Relaxed structures: P63/mmc MoS2(0001) on Pnma BaI2(100)

14 cells of MoS2(0001) on 2 of BaI2(100), with [1-100] along [010]; the film is strained by −3.7% and −3.9% in the plane and +2.4% along its normal. The learned potential PET-MAD placed the film on the substrate, for up to three pairs of terminations. DFT then relaxed up to 6 Å on each side of the interface, with the rest of the substrate held and the rest of the film rigid, and the same atoms of each slab alone.

The interface (20 Ba, 40 I, 56 Mo and 112 S atoms), relaxed in r2SCAN+rVV10:
228
Lattice="5.2851 0 0 0 21.3923 0 0 0 60.48" pbc="T T F"
I 1.314 3.275 7.18
I 1.314 13.971 7.18
I 1.319 9.797 7.467
I 1.319 20.493 7.467
Ba 3.964 1.342 8.659
Ba 3.964 12.038 8.659
Ba 1.319 6.674 9.011
Ba 1.319 17.37 9.011
I 3.966 4.678 9.827
I 3.966 15.374 9.827
I 3.97 8.885 10.707
I 3.97 19.581 10.707
I 1.318 1.715 11.276
I 1.318 12.411 11.276
I 1.321 6.096 12.38
I 1.321 16.792 12.38
Ba 3.964 4.068 13.345
Ba 1.321 9.416 13.312
Ba 3.964 14.764 13.345
Ba 1.321 20.112 13.312
I 3.964 0.748 14.277
I 3.964 11.444 14.277
I 3.964 7.145 15.314
I 3.964 17.841 15.314
I 1.321 3.551 15.79
I 1.321 14.248 15.79
I 1.321 9.948 16.827
I 1.321 20.645 16.827
Ba 3.964 1.28 17.792
Ba 1.321 6.629 17.76
Ba 3.964 11.977 17.792
Ba 1.321 17.325 17.76
I 3.964 4.6 18.725
I 3.964 15.296 18.725
I 3.964 8.899 19.762
I 3.964 19.596 19.762
I 1.321 1.797 20.238
I 1.321 12.493 20.238
I 1.321 6.096 21.275
I 1.321 16.792 21.275
Ba 3.964 4.068 22.24
Ba 1.321 9.416 22.208
Ba 3.964 14.764 22.24
Ba 1.321 20.112 22.208
I 3.964 0.748 23.173
I 3.964 11.444 23.173
I 3.956 7.138 24.179
I 3.966 17.832 24.176
I 1.323 3.553 24.75
I 1.318 14.247 24.753
I 1.306 10.056 25.686
I 1.334 20.753 25.683
Ba 3.976 1.279 26.562
Ba 3.949 11.976 26.565
Ba 1.311 6.667 26.759
Ba 1.33 17.362 26.755
I 3.975 4.466 27.88
I 3.946 15.161 27.886
I 3.929 8.64 28.164
I 3.994 19.333 28.152
S 2.659 1.308 31.409
S 0.02 2.838 31.409
S 2.654 4.371 31.42
S 0.027 5.901 31.41
S 2.661 7.417 31.423
S 0.039 8.95 31.429
S 2.665 10.478 31.414
S 0.025 12.006 31.402
S 2.663 13.536 31.41
S 0.032 15.068 31.42
S 2.662 16.6 31.418
S 0.03 18.116 31.422
S 2.652 19.647 31.436
S 0.022 21.173 31.415
Mo 4.422 1.312 33.009
Mo 1.782 2.84 33.01
Mo 4.423 4.369 33.002
Mo 1.783 5.894 33.022
Mo 4.429 7.425 33.011
Mo 1.791 8.952 33.021
Mo 4.431 10.48 33.007
Mo 1.787 12.008 33.01
Mo 4.43 13.537 33.003
Mo 1.788 15.064 33.014
Mo 4.428 16.591 33.014
Mo 1.784 18.121 33.029
Mo 4.423 19.647 33.011
Mo 1.781 21.177 33.02
S 2.663 1.315 34.61
S 0.018 2.841 34.602
S 2.666 4.363 34.61
S 0.017 5.892 34.608
S 2.67 7.422 34.616
S 0.025 8.953 34.611
S 2.671 10.484 34.61
S 0.024 12.009 34.602
S 2.67 13.533 34.605
S 0.025 15.059 34.608
S 2.668 16.587 34.616
S 0.018 18.119 34.616
S 2.666 19.651 34.619
S 0.016 21.177 34.61
S 4.427 1.321 37.749
S 1.784 2.849 37.749
S 4.427 4.377 37.749
S 1.784 5.905 37.749
S 4.427 7.433 37.749
S 1.784 8.961 37.749
S 4.427 10.489 37.749
S 1.784 12.017 37.749
S 4.427 13.545 37.749
S 1.784 15.073 37.749
S 4.427 16.601 37.749
S 1.784 18.129 37.749
S 4.427 19.657 37.749
S 1.784 21.185 37.749
Mo 2.663 1.321 39.342
Mo 0.021 2.849 39.342
Mo 2.663 4.377 39.342
Mo 0.021 5.904 39.342
Mo 2.663 7.433 39.342
Mo 0.021 8.96 39.342
Mo 2.663 10.489 39.342
Mo 0.021 12.017 39.342
Mo 2.663 13.545 39.342
Mo 0.021 15.073 39.342
Mo 2.663 16.601 39.342
Mo 0.021 18.129 39.342
Mo 2.663 19.657 39.342
Mo 0.021 21.185 39.342
S 4.426 1.322 40.936
S 1.784 2.85 40.936
S 4.426 4.378 40.936
S 1.784 5.906 40.936
S 4.426 7.434 40.936
S 1.784 8.962 40.936
S 4.426 10.49 40.936
S 1.784 12.018 40.936
S 4.426 13.546 40.936
S 1.784 15.074 40.936
S 4.426 16.602 40.936
S 1.784 18.13 40.936
S 4.426 19.658 40.936
S 1.784 21.186 40.936
S 2.662 1.319 44.099
S 0.019 2.847 44.099
S 2.662 4.375 44.099
S 0.019 5.903 44.099
S 2.662 7.431 44.099
S 0.019 8.96 44.099
S 2.662 10.488 44.099
S 0.019 12.015 44.099
S 2.662 13.544 44.099
S 0.019 15.072 44.099
S 2.662 16.6 44.099
S 0.019 18.128 44.099
S 2.662 19.656 44.099
S 0.019 21.184 44.099
Mo 4.426 1.318 45.692
Mo 1.783 2.846 45.692
Mo 4.426 4.374 45.692
Mo 1.783 5.902 45.692
Mo 4.426 7.43 45.692
Mo 1.783 8.958 45.692
Mo 4.426 10.486 45.692
Mo 1.783 12.014 45.692
Mo 4.426 13.542 45.692
Mo 1.783 15.07 45.692
Mo 4.426 16.598 45.692
Mo 1.783 18.126 45.692
Mo 4.426 19.654 45.692
Mo 1.783 21.182 45.692
S 2.663 1.318 47.286
S 0.021 2.846 47.286
S 2.663 4.375 47.286
S 0.021 5.902 47.286
S 2.663 7.431 47.286
S 0.021 8.959 47.286
S 2.663 10.486 47.286
S 0.021 12.015 47.286
S 2.663 13.543 47.286
S 0.021 15.071 47.286
S 2.663 16.599 47.286
S 0.021 18.127 47.286
S 2.663 19.655 47.286
S 0.021 21.183 47.286
S 4.427 1.314 50.324
S 1.784 2.842 50.324
S 4.427 4.37 50.324
S 1.784 5.898 50.324
S 4.427 7.426 50.324
S 1.784 8.954 50.324
S 4.427 10.482 50.324
S 1.784 12.011 50.324
S 4.427 13.539 50.324
S 1.784 15.067 50.324
S 4.427 16.595 50.324
S 1.784 18.123 50.324
S 4.427 19.651 50.324
S 1.784 21.179 50.324
Mo 2.663 1.313 51.919
Mo 0.021 2.841 51.919
Mo 2.663 4.369 51.919
Mo 0.021 5.897 51.919
Mo 2.663 7.425 51.919
Mo 0.021 8.953 51.919
Mo 2.663 10.481 51.919
Mo 0.021 12.009 51.919
Mo 2.663 13.537 51.919
Mo 0.021 15.065 51.919
Mo 2.663 16.593 51.919
Mo 0.021 18.121 51.919
Mo 2.663 19.649 51.919
Mo 0.021 21.177 51.919
S 4.427 1.315 53.514
S 1.784 2.843 53.514
S 4.427 4.371 53.514
S 1.784 5.899 53.514
S 4.427 7.427 53.514
S 1.784 8.955 53.514
S 4.427 10.483 53.514
S 1.784 12.011 53.514
S 4.427 13.539 53.514
S 1.784 15.067 53.514
S 4.427 16.595 53.514
S 1.784 18.123 53.514
S 4.427 19.651 53.514
S 1.784 21.179 53.514

The strained slab of P63/mmc MoS2(0001) alone (56 Mo and 112 S atoms), relaxed in r2SCAN+rVV10:
168
Lattice="5.2851 0 0 0 21.3923 0 0 0 35.84" pbc="T T F"
S 2.657 1.304 6.925
S 0.015 2.832 6.925
S 2.657 4.36 6.925
S 0.015 5.888 6.925
S 2.656 7.416 6.926
S 0.015 8.944 6.925
S 2.657 10.472 6.925
S 0.015 12.001 6.925
S 2.658 13.529 6.925
S 0.015 15.057 6.925
S 2.657 16.585 6.925
S 0.013 18.113 6.925
S 2.657 19.64 6.926
S 0.014 21.169 6.925
Mo 4.418 1.303 8.52
Mo 1.776 2.831 8.52
Mo 4.419 4.359 8.52
Mo 1.776 5.887 8.52
Mo 4.419 7.415 8.52
Mo 1.776 8.943 8.52
Mo 4.418 10.471 8.52
Mo 1.776 11.999 8.52
Mo 4.419 13.527 8.52
Mo 1.776 15.055 8.52
Mo 4.418 16.583 8.52
Mo 1.776 18.111 8.52
Mo 4.418 19.639 8.52
Mo 1.776 21.167 8.52
S 2.655 1.305 10.114
S 0.013 2.833 10.113
S 2.655 4.361 10.113
S 0.013 5.889 10.113
S 2.656 7.418 10.114
S 0.012 8.946 10.113
S 2.655 10.473 10.113
S 0.012 12.001 10.113
S 2.655 13.529 10.113
S 0.013 15.058 10.114
S 2.655 16.586 10.114
S 0.012 18.114 10.114
S 2.655 19.642 10.113
S 0.012 21.17 10.114
S 4.423 1.296 13.15
S 1.781 2.824 13.15
S 4.423 4.352 13.15
S 1.781 5.88 13.15
S 4.423 7.408 13.15
S 1.781 8.936 13.15
S 4.423 10.464 13.15
S 1.781 11.992 13.15
S 4.423 13.52 13.15
S 1.781 15.048 13.15
S 4.423 16.576 13.15
S 1.781 18.104 13.15
S 4.423 19.632 13.15
S 1.781 21.16 13.15
Mo 2.66 1.295 14.743
Mo 0.018 2.823 14.743
Mo 2.66 4.351 14.743
Mo 0.018 5.879 14.743
Mo 2.66 7.407 14.743
Mo 0.018 8.935 14.743
Mo 2.66 10.463 14.743
Mo 0.018 11.992 14.743
Mo 2.66 13.52 14.743
Mo 0.018 15.047 14.743
Mo 2.66 16.576 14.743
Mo 0.018 18.104 14.743
Mo 2.66 19.632 14.743
Mo 0.018 21.16 14.743
S 4.423 1.297 16.337
S 1.78 2.825 16.337
S 4.423 4.353 16.337
S 1.78 5.881 16.337
S 4.423 7.409 16.337
S 1.78 8.937 16.337
S 4.423 10.465 16.337
S 1.78 11.993 16.337
S 4.423 13.521 16.337
S 1.78 15.049 16.337
S 4.423 16.577 16.337
S 1.78 18.105 16.337
S 4.423 19.633 16.337
S 1.78 21.161 16.337
S 2.659 1.294 19.5
S 0.016 2.822 19.5
S 2.659 4.35 19.5
S 0.016 5.878 19.5
S 2.659 7.406 19.5
S 0.016 8.934 19.5
S 2.659 10.462 19.5
S 0.016 11.99 19.5
S 2.659 13.518 19.5
S 0.016 15.046 19.5
S 2.659 16.575 19.5
S 0.016 18.102 19.5
S 2.659 19.631 19.5
S 0.016 21.159 19.5
Mo 4.422 1.293 21.093
Mo 1.78 2.821 21.093
Mo 4.422 4.349 21.093
Mo 1.78 5.877 21.093
Mo 4.422 7.405 21.093
Mo 1.78 8.933 21.093
Mo 4.422 10.461 21.093
Mo 1.78 11.989 21.093
Mo 4.422 13.517 21.093
Mo 1.78 15.045 21.093
Mo 4.422 16.573 21.093
Mo 1.78 18.101 21.093
Mo 4.422 19.629 21.093
Mo 1.78 21.157 21.093
S 2.66 1.293 22.687
S 0.018 2.821 22.687
S 2.66 4.349 22.687
S 0.018 5.877 22.687
S 2.66 7.405 22.687
S 0.018 8.933 22.687
S 2.66 10.461 22.687
S 0.018 11.989 22.687
S 2.66 13.518 22.687
S 0.018 15.046 22.687
S 2.66 16.573 22.687
S 0.018 18.102 22.687
S 2.66 19.63 22.687
S 0.018 21.158 22.687
S 4.423 1.289 25.725
S 1.781 2.817 25.725
S 4.423 4.345 25.725
S 1.781 5.873 25.725
S 4.423 7.401 25.725
S 1.781 8.929 25.725
S 4.423 10.457 25.725
S 1.781 11.985 25.725
S 4.423 13.514 25.725
S 1.781 15.042 25.725
S 4.423 16.57 25.725
S 1.781 18.098 25.725
S 4.423 19.625 25.725
S 1.781 21.154 25.725
Mo 2.66 1.288 27.32
Mo 0.017 2.816 27.32
Mo 2.66 4.343 27.32
Mo 0.017 5.872 27.32
Mo 2.66 7.4 27.32
Mo 0.017 8.928 27.32
Mo 2.66 10.456 27.32
Mo 0.017 11.984 27.32
Mo 2.66 13.512 27.32
Mo 0.017 15.04 27.32
Mo 2.66 16.568 27.32
Mo 0.017 18.096 27.32
Mo 2.66 19.624 27.32
Mo 0.017 21.152 27.32
S 4.423 1.29 28.915
S 1.781 2.817 28.915
S 4.423 4.346 28.915
S 1.781 5.874 28.915
S 4.423 7.402 28.915
S 1.781 8.93 28.915
S 4.423 10.458 28.915
S 1.781 11.986 28.915
S 4.423 13.514 28.915
S 1.781 15.042 28.915
S 4.423 16.57 28.915
S 1.781 18.098 28.915
S 4.423 19.626 28.915
S 1.781 21.154 28.915

The interface (20 Ba, 40 I, 56 Mo and 112 S atoms), relaxed in r2SCAN+rVV10:
228
Lattice="5.2851 0 0 0 21.3923 0 0 0 60.48" pbc="T T F"
I 3.967 7.319 6.597
I 3.967 18.015 6.597
I 1.327 10.52 7.498
I 1.327 21.216 7.498
Ba 1.323 7.028 8.676
Ba 1.323 17.724 8.676
Ba 3.968 1.18 9.106
Ba 3.968 11.876 9.106
I 3.965 4.558 9.55
I 3.965 15.254 9.55
I 3.965 8.873 10.784
I 3.965 19.569 10.784
I 1.325 1.843 11.391
I 1.325 12.539 11.391
I 1.321 6.096 12.273
I 1.321 16.792 12.273
Ba 3.964 4.068 13.238
Ba 1.321 9.416 13.206
Ba 3.964 14.764 13.238
Ba 1.321 20.112 13.206
I 3.964 0.748 14.171
I 3.964 11.444 14.171
I 3.964 7.145 15.208
I 3.964 17.841 15.208
I 1.321 3.551 15.684
I 1.321 14.248 15.684
I 1.321 9.948 16.721
I 1.321 20.645 16.721
Ba 3.964 1.28 17.685
Ba 1.321 6.629 17.653
Ba 3.964 11.977 17.685
Ba 1.321 17.325 17.653
I 3.964 4.6 18.618
I 3.964 15.296 18.618
I 3.964 8.899 19.655
I 3.964 19.596 19.655
I 1.321 1.797 20.131
I 1.321 12.493 20.131
I 1.321 6.096 21.168
I 1.321 16.792 21.168
Ba 3.964 4.068 22.133
Ba 1.321 9.416 22.101
Ba 3.964 14.764 22.133
Ba 1.321 20.112 22.101
I 3.964 0.748 23.066
I 3.964 11.444 23.066
I 3.971 7.16 23.992
I 3.963 17.855 23.993
I 1.331 3.551 24.552
I 1.316 14.246 24.555
I 1.312 9.885 25.758
I 1.337 20.58 25.759
Ba 1.34 6.529 26.346
Ba 1.314 17.224 26.346
Ba 4.019 1.687 26.578
Ba 3.927 12.38 26.583
I 3.986 5.155 27.932
I 3.955 15.844 27.931
I 1.386 1.967 28.61
I 1.278 12.652 28.62
S 2.726 0.232 31.893
S 0.071 1.757 31.91
S 2.728 3.285 31.895
S 0.082 4.805 31.887
S 2.724 6.337 31.882
S 0.082 7.869 31.879
S 2.727 9.401 31.881
S 0.083 10.928 31.89
S 2.738 12.455 31.9
S 0.08 13.984 31.894
S 2.724 15.505 31.884
S 0.081 17.036 31.883
S 2.723 18.567 31.883
S 0.079 20.1 31.887
Mo 4.483 0.228 33.497
Mo 1.842 1.758 33.491
Mo 4.484 3.287 33.498
Mo 1.844 4.813 33.486
Mo 4.487 6.34 33.478
Mo 1.846 7.87 33.477
Mo 4.489 9.397 33.482
Mo 1.847 10.925 33.484
Mo 4.493 12.454 33.495
Mo 1.846 13.982 33.487
Mo 4.486 15.51 33.486
Mo 1.844 17.037 33.48
Mo 4.486 18.566 33.48
Mo 1.842 20.094 33.485
S 2.719 0.227 35.088
S 0.081 1.757 35.093
S 2.72 3.288 35.09
S 0.083 4.821 35.085
S 2.726 6.345 35.077
S 0.085 7.868 35.075
S 2.726 9.394 35.078
S 0.086 10.92 35.084
S 2.726 12.453 35.086
S 0.085 13.986 35.087
S 2.724 15.512 35.082
S 0.083 17.04 35.078
S 2.725 18.564 35.077
S 0.082 20.088 35.084
S 4.488 0.231 38.195
S 1.845 1.759 38.195
S 4.488 3.287 38.195
S 1.845 4.815 38.195
S 4.488 6.343 38.195
S 1.845 7.871 38.195
S 4.488 9.399 38.195
S 1.845 10.927 38.195
S 4.488 12.455 38.195
S 1.845 13.983 38.195
S 4.488 15.511 38.195
S 1.845 17.039 38.195
S 4.488 18.567 38.195
S 1.845 20.095 38.195
Mo 2.724 0.231 39.788
Mo 0.082 1.758 39.788
Mo 2.724 3.287 39.788
Mo 0.082 4.814 39.788
Mo 2.724 6.343 39.788
Mo 0.082 7.871 39.788
Mo 2.724 9.399 39.788
Mo 0.082 10.927 39.788
Mo 2.724 12.455 39.788
Mo 0.082 13.983 39.788
Mo 2.724 15.511 39.788
Mo 0.082 17.039 39.788
Mo 2.724 18.567 39.788
Mo 0.082 20.095 39.788
S 4.487 0.232 41.382
S 1.845 1.76 41.382
S 4.487 3.288 41.382
S 1.845 4.816 41.382
S 4.487 6.344 41.382
S 1.845 7.872 41.382
S 4.487 9.4 41.382
S 1.845 10.928 41.382
S 4.487 12.456 41.382
S 1.845 13.984 41.382
S 4.487 15.512 41.382
S 1.845 17.04 41.382
S 4.487 18.568 41.382
S 1.845 20.096 41.382
S 2.723 0.229 44.546
S 0.08 1.757 44.546
S 2.723 3.285 44.546
S 0.08 4.814 44.546
S 2.723 6.342 44.546
S 0.08 7.87 44.546
S 2.723 9.398 44.546
S 0.08 10.925 44.546
S 2.723 12.454 44.546
S 0.08 13.982 44.546
S 2.723 15.51 44.546
S 0.08 17.038 44.546
S 2.723 18.566 44.546
S 0.08 20.094 44.546
Mo 4.487 0.228 46.139
Mo 1.844 1.756 46.139
Mo 4.487 3.284 46.139
Mo 1.844 4.812 46.139
Mo 4.487 6.34 46.139
Mo 1.844 7.868 46.139
Mo 4.487 9.396 46.139
Mo 1.844 10.924 46.139
Mo 4.487 12.452 46.139
Mo 1.844 13.98 46.139
Mo 4.487 15.508 46.139
Mo 1.844 17.036 46.139
Mo 4.487 18.564 46.139
Mo 1.844 20.092 46.139
S 2.724 0.228 47.732
S 0.082 1.757 47.732
S 2.724 3.284 47.732
S 0.082 4.812 47.732
S 2.724 6.34 47.732
S 0.082 7.869 47.732
S 2.724 9.397 47.732
S 0.082 10.925 47.732
S 2.724 12.453 47.732
S 0.082 13.981 47.732
S 2.724 15.509 47.732
S 0.082 17.037 47.732
S 2.724 18.565 47.732
S 0.082 20.093 47.732
S 4.488 0.224 50.771
S 1.845 1.752 50.771
S 4.488 3.281 50.771
S 1.845 4.809 50.771
S 4.488 6.337 50.771
S 1.845 7.864 50.771
S 4.488 9.393 50.771
S 1.845 10.921 50.771
S 4.488 12.449 50.771
S 1.845 13.977 50.771
S 4.488 15.505 50.771
S 1.845 17.033 50.771
S 4.488 18.561 50.771
S 1.845 20.089 50.771
Mo 2.724 0.223 52.365
Mo 0.082 1.751 52.365
Mo 2.724 3.279 52.365
Mo 0.082 4.807 52.365
Mo 2.724 6.335 52.365
Mo 0.082 7.863 52.365
Mo 2.724 9.391 52.365
Mo 0.082 10.919 52.365
Mo 2.724 12.447 52.365
Mo 0.082 13.975 52.365
Mo 2.724 15.503 52.365
Mo 0.082 17.031 52.365
Mo 2.724 18.559 52.365
Mo 0.082 20.087 52.365
S 4.488 0.225 53.96
S 1.845 1.753 53.96
S 4.488 3.281 53.96
S 1.845 4.809 53.96
S 4.488 6.337 53.96
S 1.845 7.865 53.96
S 4.488 9.393 53.96
S 1.845 10.921 53.96
S 4.488 12.449 53.96
S 1.845 13.977 53.96
S 4.488 15.505 53.96
S 1.845 17.033 53.96
S 4.488 18.561 53.96
S 1.845 20.089 53.96
